Relaxed structures from a DFT study of the gas-phase insertion YCl3 + SiH2 → Y(SiH2Cl)Cl2

They can include metastable forms and fragments. Learned potentials proposed many of the starting structures.

A free molecule (3 Cl, 2 H, 1 Si and 1 Y atoms, singlet), relaxed in ωB97X-D3(BJ):
7
pbc="F F F"
Y -0.197 1.36 -0.236
Cl 0.433 2.942 1.507
Cl -0.571 2.089 -2.53
Si 0.59 -1.29 0.122
H 0.371 -2.422 -0.823
H 0.945 -1.948 1.412
Cl -1.571 -0.73 0.55
